Relaxed surfaces of BiNaO3 (R3c)

Miller indices refer to the conventional cell with roughly a = 5.6 Å, c = 14.3 Å. A slab's termination, or an adsorbate's site, needn't be the most stable one. Unless it was free, the lattice is the bulk crystal's, which may come from another functional.

A (11-20) slab with H added as an adsorbate (Bi6HNa6O18, net moment 0.7 μB), relaxed in r2SCAN with the first 18 atoms held:
31
Lattice="5.7471 0 0 0.1468 8.0742 0 0 0 22.8642" pbc="T T F"
O 4.574 3.823 6.133
O 1.012 0.158 6.454
O 3.191 6.127 6.725
Na 5.673 6.068 6.745
Na 5.57 1.97 7.161
Bi 3.08 4.09 7.374
Bi 2.806 8.007 7.506
O 3.149 1.959 7.762
O 1.203 4.415 8.183
O 4.736 7.631 8.432
O 4.091 4.498 9.128
O 2.014 7.78 9.404
O 0.173 1.997 9.557
Na 2.764 1.897 10.027
Bi 5.782 4.009 10.181
Bi 5.856 8.046 10.183
Na 2.837 5.934 10.337
O 0.246 6.034 10.807
O 1.946 3.743 11.004
O 3.992 0.416 11.293
O 1.056 0.472 12.009
O 4.683 3.631 11.964
O 3.247 5.967 12.724
Bi 2.752 3.924 12.893
Bi 2.923 0.041 12.99
Na 5.64 5.876 13.122
Na 5.628 2.024 13.421
O 3.182 2.048 13.715
O 1.105 4.124 13.961
O 4.948 7.852 14.21
H 4.698 7.867 15.141

A (11-20) slab with H added as an adsorbate (Bi6HNa6O18, net moment 0.3 μB), relaxed in r2SCAN with the first 18 atoms held:
31
Lattice="5.7471 0 0 0.1468 8.0742 0 0 0 22.8642" pbc="T T F"
O 4.574 3.823 6.133
O 1.012 0.158 6.454
O 3.191 6.127 6.725
Na 5.673 6.068 6.745
Na 5.57 1.97 7.161
Bi 3.08 4.09 7.374
Bi 2.806 8.007 7.506
O 3.149 1.959 7.762
O 1.203 4.415 8.183
O 4.736 7.631 8.432
O 4.091 4.498 9.128
O 2.014 7.78 9.404
O 0.173 1.997 9.557
Na 2.764 1.897 10.027
Bi 5.782 4.009 10.181
Bi 5.856 8.046 10.183
Na 2.837 5.934 10.337
O 0.246 6.034 10.807
O 1.946 3.766 11.087
O 4.061 0.612 11.326
O 1.07 0.155 12.143
O 4.835 3.582 12.067
O 3.317 6.055 12.603
Bi 2.892 4.018 12.877
Bi 2.973 0.099 12.999
Na 5.725 6.254 13.165
Na 5.757 1.806 13.316
O 2.459 2.115 13.636
O 1.373 4.744 14.239
O 4.492 0.013 14.254
H 1.291 4.106 14.958
